Relaxed surfaces of HfIn3O6 (R-3)

Miller indices refer to the conventional cell with roughly a = 9.2 Å, c = 11.0 Å. A slab's termination, or an adsorbate's site, needn't be the most stable one. Unless it was free, the lattice is the bulk crystal's, which may come from another functional.

A (11-20) slab (6 Hf, 18 In and 36 O atoms), relaxed in r2SCAN:
60
Lattice="6.4797 0 0 -0.2741 9.0622 0 0 0 28.9664" pbc="T T F"
In 3.893 6.235 7.653
O 2.723 7.791 8.297
O 5.818 3.199 8.451
In 3.546 3.507 8.592
O 2.507 1.714 8.911
O 5.639 6.33 9.086
In 0.382 1.543 9.244
O 5.281 0.234 9.519
O 1.902 4.668 9.49
Hf 3.006 9.01 9.726
Hf -0.092 4.622 9.78
O 1.324 0.048 10.706
O 4.422 4.255 10.671
In 5.885 7.694 10.698
O 0.227 2.773 11.049
O 3.547 7.386 11.058
In 2.705 5.43 11.298
O 0.498 5.829 11.517
O 3.671 1.034 11.816
In 1.645 1.72 12.232
In 4.823 2.79 12.164
O 2.672 3.533 12.726
O 5.624 7.901 12.855
In 3.399 8.226 13.036
O 2.553 6.265 13.435
O 6.167 1.856 13.593
In 0.181 5.949 13.586
O 5.105 4.478 13.811
O 1.984 0.242 13.89
Hf 0 0 14.483
Hf 3.103 4.531 14.483
O 4.221 8.82 15.076
O 1.101 4.584 15.156
In 6.024 3.113 15.38
O 0.039 7.206 15.373
O 3.653 2.798 15.531
In 2.807 0.836 15.931
O 0.582 1.161 16.111
O 3.534 5.529 16.24
In 4.561 7.342 16.734
In 1.383 6.272 16.803
O 2.535 8.029 17.15
O 5.708 3.233 17.45
In 3.501 3.633 17.668
O 2.659 1.676 17.909
O 5.978 6.289 17.918
In 0.321 1.368 18.268
O 1.783 4.808 18.296
O 4.881 9.015 18.26
Hf 3.2 0.052 19.24
Hf 6.298 4.44 19.187
O 0.925 8.828 19.448
O 4.304 4.394 19.476
In 5.823 7.519 19.722
O 0.567 2.732 19.881
O 3.698 7.348 20.055
In 2.66 5.555 20.374
O 0.387 5.863 20.515
O 3.483 1.271 20.67
In 2.313 2.827 21.314

A (11-20) slab (6 Hf, 18 In and 36 O atoms), relaxed in r2SCAN with the first 23 atoms held:
60
Lattice="6.4797 0 0 -0.2741 9.0622 0 0 0 28.7148" pbc="T T F"
In 2.671 5.417 11.751
O 0.452 5.732 11.955
O 3.652 1.023 12.13
In 4.776 2.795 12.62
In 1.567 1.736 12.696
O 2.69 3.509 13.186
O 5.616 7.862 13.361
In 3.398 8.176 13.564
O 2.532 6.227 13.874
O 6.155 1.827 14.001
In 0.172 5.948 14.104
O 1.979 0.249 14.333
O 5.086 4.478 14.285
Hf 0 0 14.973
Hf 3.103 4.531 14.973
O 4.227 8.813 15.612
O 1.119 4.584 15.661
In 6.033 3.114 15.841
O 0.051 7.236 15.945
O 3.674 2.835 16.072
In 2.808 0.886 16.381
O 0.589 1.201 16.585
O 3.515 5.554 16.76
In 5.135 6.547 7.404
O 3.625 4.993 7.669
In 1.762 6.059 7.771
O 5.72 3.137 8.932
O 2.385 7.731 8.873
In 3.532 3.491 9.058
O 2.456 1.708 9.348
O 5.736 6.314 9.567
In 0.32 1.484 9.691
O 5.23 0.136 9.847
O 1.848 4.661 9.871
Hf 2.944 8.981 10.181
Hf 6.336 4.57 10.26
O 4.35 4.24 11.095
O 1.235 0.067 11.191
In 5.831 7.673 11.165
O 0.175 2.758 11.487
O 3.537 7.375 11.554
In 4.644 7.284 17.244
In 1.369 6.14 17.356
O 2.521 7.934 17.693
O 5.641 3.238 17.886
In 3.52 3.643 18.306
O 2.755 1.613 18.461
O 6.028 6.31 18.461
O 1.646 4.532 18.614
O 4.872 8.991 18.606
In 0.226 1.392 18.772
Hf 2.852 8.883 19.447
Hf -0.123 4.397 19.783
O 0.931 8.816 19.937
O 4.328 4.534 19.984
In 5.866 7.463 20.308
O 0.275 2.601 20.391
O 3.826 7.689 20.707
O 0.354 5.824 21.089
In 3.033 5.509 21.652
